Relaxed structures: amorphous Si70Al30 oxynitride with 32% N

A learned potential made each cell by melting and quenching, and DFT then relaxed it at 0 K.

A cell of the glass, with its volume free (Al12N20O42Si27), relaxed in r2SCAN+rVV10:
101
Lattice="10.5829 0 0 0 10.5829 0 0 0 10.5829" pbc="T T T"
O 7.904 7.09 0.04
Si 4.338 7.264 0.63
Si 8.741 2.568 0.742
Al 8.797 5.782 0.726
Al 1.023 1.069 0.886
O 10.464 2.557 0.909
O 0.285 10.068 1.106
O 2.874 6.979 1.206
Al 8.239 10.046 1.277
O 8.408 4.061 1.354
O 4.375 4.336 1.413
N 1.247 4.748 1.676
O 6.428 10.069 1.657
N 5.608 7.422 1.784
N 8.293 1.328 1.879
O 0.167 7.301 2.026
Si 0.492 3.411 2.302
Al 1.664 6.486 2.331
O 8.768 9.007 2.534
N 8.436 6.343 2.581
Al 6.495 1.104 2.663
O 1.279 1.869 2.693
O 5.391 2.396 2.74
Si 6.692 6.514 2.706
Si 5.663 8.958 2.678
Si 5.031 3.965 2.878
O 4.059 9.136 2.853
Si 9.527 7.667 3.016
N 6.423 4.916 3.149
Al 8.29 4.557 3.228
N 9.861 3.459 3.491
O 1.764 10.104 3.469
Al 9.077 1.74 3.618
O 2.172 7.502 3.818
O 6.596 7.908 3.806
Si 2.852 9.008 3.89
O 5.878 10.377 3.913
Si 1.164 0.873 4.105
O 3.971 4.337 4.096
O 7.472 1.574 4.361
N 10.146 0.635 4.589
O 9.894 7.663 4.612
O 0.839 5.415 4.697
Si 6.854 0.267 5.139
O 8.527 4.544 5.103
Si 10.211 4.498 5.34
N 2.154 1.39 5.386
Al 1.852 6.666 5.415
Si 7.127 8.18 5.378
N 8.005 9.623 5.404
N 3.296 9.314 5.53
Si 4.155 4.915 5.658
N 3.649 6.548 5.834
O 7.819 6.844 5.903
Si 9.419 10.467 5.949
O 0.312 3.192 5.993
O 5.689 4.768 6.098
O 5.737 8.384 6.101
Al 7.337 5.125 6.332
Si 2.929 0.2 6.376
Si 1.827 2.773 6.398
Al 9.688 7.372 6.402
Si 4.187 8.045 6.372
O 6.269 0.557 6.551
N 3.014 4.029 6.624
O 10.057 5.543 6.801
O 1.191 7.553 6.817
O 10.233 9.291 6.763
O 8.942 0.903 7.112
O 4.003 1.211 7.061
Si 1.008 8.924 7.705
N 1.985 10.322 7.73
Si 5.436 1.156 7.77
O 4.072 8.441 7.944
N 7.906 4.624 8.001
N 1.805 2.495 8.103
O 6.139 2.536 8.125
N 9.008 7.331 8.177
Si 2.783 3.897 8.368
Si 9.254 5.634 8.383
Al 8.989 0.896 8.843
O 6.558 8.426 8.828
Si 1.669 1.027 8.91
O 5.33 0.094 8.981
Si 7.202 3.434 8.98
O 2.012 5.106 9.094
Si 5.096 9.058 9.059
O 0.679 8.602 9.281
N 0.095 0.662 9.435
O 4.029 3.621 9.37
Si 8.055 8.076 9.358
N 8.258 2.306 9.74
N 9.898 5.272 9.917
N 8.697 9.641 10.018
O 4.702 6.104 10.122
O 6.383 4.103 10.233
Si 10.444 9.715 10.159
O 2.39 1.131 10.387
Si 4.841 4.525 10.45
Al 0.988 5.077 10.453
O 4.387 8.709 10.455

A cell of the glass, with its volume free (Al12N20O42Si27), relaxed in r2SCAN+rVV10:
101
Lattice="10.7373 0 0 0 10.7373 0 0 0 10.7373" pbc="T T T"
Al 9.812 8.645 0.223
Al 4.002 8.755 0.176
N 10.456 5.261 0.296
O 5.659 9.246 0.282
Si 4.323 3.051 0.358
O 0.869 2.058 0.603
Al 7.027 4.17 0.631
O 6.414 5.794 0.895
Al 10.251 0.825 0.994
N 5.853 2.803 1.056
O 8.961 7.294 1.113
O 8.343 9.715 1.115
O 0.228 9.909 1.094
O 2.044 6.034 1.266
Si 6.683 9.539 1.431
O 2.547 0.416 1.546
O 3.134 3.037 1.477
Si 9.436 5.663 1.582
N 2.868 8.552 1.601
N 8.497 4.209 1.697
Si 2.057 1.929 1.851
Si 1.752 9.757 1.867
Si 5.97 6.543 2.228
N 9.236 1.453 2.3
Si 2.806 7.003 2.311
O 6.735 8.062 2.334
N 6.53 0.173 2.419
Si 5.982 1.785 2.44
O 4.387 6.577 2.395
Si 8.755 2.987 2.848
Al 8.371 10.694 2.792
Al 8.618 7.824 2.879
O 1.254 1.89 3.206
N 9.597 6.277 3.176
O 1.224 9.645 3.372
O 4.821 2.091 3.539
O 7.181 2.617 3.461
O 6.644 5.909 3.566
O 8.73 9.308 3.748
N 2.04 7.001 3.849
O 1.689 4.299 4.122
N 9.664 3.582 4.156
Al 0.655 2.954 4.423
Si 9.543 5.251 4.504
Si 1.869 8.618 4.462
Al 5.858 2.872 4.721
O 3.353 9.146 4.843
Si 1.679 5.685 4.913
Si 6.611 5.794 5.195
N 5.578 4.493 5.57
N 8.273 5.796 5.614
O 0.749 8.521 5.565
N 0.056 5.606 5.719
O 5.786 7.085 5.799
N 6.094 1.584 6.049
O 2.89 5.529 6.005
O 5.683 9.69 6.057
O 0.564 2.456 6.236
Al 3.679 10.109 6.215
O 2.242 0.338 6.255
Si 6.76 0.131 6.396
Si 4.164 4.7 6.548
Si 9.518 6.312 6.733
O 3.856 3.087 6.845
Si 5.567 8.203 6.889
Si 1.104 1.07 7.106
Al 0.239 8.971 7.112
O 8.435 3.11 7.156
Al 10.15 3.606 7.187
Si 5.056 2.109 7.318
N 9.435 7.889 7.266
N 7.963 10.315 7.313
O 4.053 8.615 7.366
N 10.528 0.047 7.467
O 4.343 0.675 7.776
O 9.623 5.304 8.01
O 4.373 5.422 7.989
O 6.702 8.072 8.04
O 1.575 8.344 8.024
Si 8.2 8.735 7.955
O 6.004 2.805 8.419
Si 7.638 2.823 8.524
Si 9.219 0.254 8.588
N 1.867 1.446 8.646
Si 2.976 8.45 8.724
N 10.569 3.169 8.903
O 8.088 1.368 9.07
Si 3.308 0.693 9.167
Si 3.592 5.674 9.421
O 8.935 9.389 9.351
O 1.944 5.493 9.459
Al 9.653 4.525 9.623
N 3.215 9.857 9.648
Si 0.636 1.989 9.658
O 7.881 3.981 9.722
N 3.754 7.328 9.742
O 10.225 0.745 9.948
O 4.015 1.772 10.127
O 4.248 4.484 10.345
O 0.491 7.708 10.446
Si 1.08 6.213 10.689

A cell of the glass, with its volume free (Al12N20O42Si27), relaxed in r2SCAN+rVV10:
101
Lattice="10.5882 0 0 0 10.5882 0 0 0 10.5882" pbc="T T T"
Al 5.128 0.361 0.103
N 6.764 1.145 0.112
Si 3.37 4.105 0.245
O 5.39 9.233 0.443
N 4.947 4.507 0.635
Si 10.554 0.322 0.723
Si 7.386 2.618 0.735
Si 10.42 3.227 0.763
O 0.838 1.838 0.864
N 8.035 9.242 0.914
O 0.631 7.457 1.035
Si 3.885 9.052 0.985
O 3.604 0.166 1.218
Al 9.956 6.208 1.251
N 8.954 2.789 1.487
N 0.46 4.631 1.498
Al 2.738 1.757 1.583
N 2.945 3.819 1.887
N 6.655 3.264 2.167
Si 4.996 3.706 2.253
N 10.118 10.375 2.296
N 8.605 5.441 2.391
Si 8.68 9.435 2.42
O 3.832 8.441 2.475
O 4.487 2.067 2.734
Si 8.215 3.812 2.694
Si 1.634 4.696 2.753
O 8.911 7.867 2.851
O 1.907 1.245 3.105
O 1.701 6.293 3.44
Si 8.233 6.561 3.555
O 7.684 10.04 3.584
Al 0.654 10.565 3.71
O 4.923 4.453 3.776
O 1.713 9.078 3.809
O 6.596 6.544 3.938
Si 3.469 9.086 3.91
O 4.146 10.492 4.227
Si 4.541 1.478 4.287
O 8.349 3.469 4.267
N 1.642 3.883 4.251
Si 1.693 2.211 4.469
Si 1.798 7.473 4.573
Si 5.764 5.452 4.794
O 9.055 6.456 4.95
O 3.291 2.255 5.09
N 3.39 7.913 5.091
N 0.628 1.139 5.174
O 9.504 9.087 5.186
Si 8.089 9.963 5.177
N 5.805 1.85 5.297
Al 7.588 2.327 5.28
Al 3.15 4.178 5.396
N 8.542 0.893 5.733
O 4.422 5.642 5.747
Si 9.641 7.615 5.908
O 6.802 5.034 5.972
N 0.789 7.507 5.97
O 7.051 9.068 6.011
Si 10.06 1.159 6.436
Al 4.163 7.238 6.613
Si 5.762 1.776 7.03
O 2.554 4.077 6.959
O 9.997 2.683 7.122
O 7.052 2.865 7.164
O 9 7.405 7.358
O 10.369 0.035 7.545
Si 7.027 4.478 7.474
Si 1.515 7.867 7.499
O 2.726 6.732 7.553
Al 6.459 9.332 7.633
O 6.28 0.454 7.671
O 4.492 2.403 7.832
N 4.917 8.349 7.84
O 2.316 9.317 7.812
O 8.538 4.748 8.022
O 0.28 5.155 8.109
Al 2.079 5.155 8.143
Si 9.905 3.82 8.229
O 1.915 1.544 8.37
O 5.9 4.999 8.502
Al 1.116 0.01 8.612
Al 9.792 6.596 8.677
Si 3.434 1.631 8.828
Si 3.763 9.11 8.832
N 0.663 7.65 8.899
O 7.495 9.266 9.149
N 4.089 0.144 9.192
O 10.151 3.354 9.74
O 2.551 4.903 9.763
O 7.303 3.841 10.215
Si 6.185 5.042 10.163
O 9.292 0.687 10.298
O 9.041 6.666 10.278
N 3.037 8.324 10.286
N 0.947 9.97 10.348
Si 7.877 10.45 10.346
O 3.433 2.431 10.368
Al 7.605 7.84 10.434
Si 1.264 8.277 10.388
O 6.452 6.576 10.483

A cell of the glass, with its volume free (Al11N19O40Si26), relaxed in r2SCAN+rVV10:
96
Lattice="10.511 0 0 0 10.511 0 0 0 10.511" pbc="T T T"
Al 0.53 5.279 0.015
O 4.14 10.36 0.21
O 3.848 3.182 0.339
O 9.35 5.045 0.269
O 4.729 7.609 0.284
N 8.047 2.701 0.656
O 0.672 8.688 0.668
Al 3.435 8.871 0.702
Al 9.456 1.483 0.999
Si 8.978 3.942 1.349
Si 9.717 9.088 1.275
O 6.496 9.689 1.261
O 6.124 4.572 1.479
Si 4.562 3.928 1.558
O 1.188 5.78 1.573
N 10.227 2.923 1.937
Al 4.638 6.995 1.897
O 9.614 0.028 1.983
N 3.855 5.373 2.09
N 8.959 7.959 2.286
N 3.576 8.353 2.428
O 6.343 7.022 2.505
Al 7.214 8.739 2.534
O 4.795 2.721 2.633
Si 2.289 5.435 2.712
Si 6.712 5.401 2.724
N 8.44 5.049 2.804
Si 0.783 2.835 3.241
O 2.002 3.917 3.231
Si 9.102 6.67 3.29
O 1.428 1.38 3.482
Si 2.739 8.235 3.833
O 1.341 9.069 3.814
O 6.918 1.601 3.944
Si 5.318 1.994 3.918
O 4.694 0.493 4.053
O 6.118 4.98 4.147
N 2.299 6.531 4.111
O 10.251 6.085 4.336
N 7.496 9.435 4.327
Al 1.052 0.09 4.505
Al 9.06 4.359 4.505
O 7.99 6.855 4.546
N 10.439 3.232 4.685
Si 7.369 0.457 5.011
Si 1.115 6.403 5.324
N 3.708 8.826 5.278
N 5.119 2.912 5.379
Si 7.932 8.199 5.448
Si 4.436 10.353 5.509
Si 6.237 4.214 5.573
N 7.911 3.843 5.824
O 8.468 1.185 5.958
Si 0.791 3.566 6.075
O 9.4 8.45 6.072
O 2.321 3.122 6.165
N 0.776 0.003 6.281
O 0.867 5.16 6.346
O 6.13 10.501 6.298
N 3.62 0.93 6.442
N 1.405 7.701 6.405
Si 3.841 2.57 6.459
Si 2.985 8.294 6.746
Si 8.565 2.595 6.813
N 5.634 5.178 6.814
N 6.803 8.021 6.788
Si 0.262 8.974 6.81
O 10.241 2.901 7.272
Si 5.755 6.79 7.311
Al 2.18 0.453 7.448
O 4.118 7.306 7.478
Si 6.749 9.538 7.675
O 4.226 3.196 7.947
O 2.863 9.424 7.851
O 8.206 10.099 8.033
O 7.902 2.451 8.26
Si 5.179 4.635 8.454
N 0.154 9.082 8.523
O 2.053 1.791 8.613
O 5.775 6.327 8.885
Al 0.418 2.356 8.987
O 5.853 9.41 8.986
O 3.686 5.142 9.129
Si 9.417 10.089 9.176
Al 2.938 3.337 9.381
O 6.201 3.85 9.413
O 0.558 6.545 9.367
Al 4.02 6.899 9.376
Si 7.142 2.571 9.748
O 1.191 3.813 9.705
Si 0.94 8.049 9.662
N 9.944 1.069 9.754
O 2.587 7.974 9.846
O 6.302 1.194 9.921
O 8.809 9.207 10.413
Si 5.722 10.288 10.455
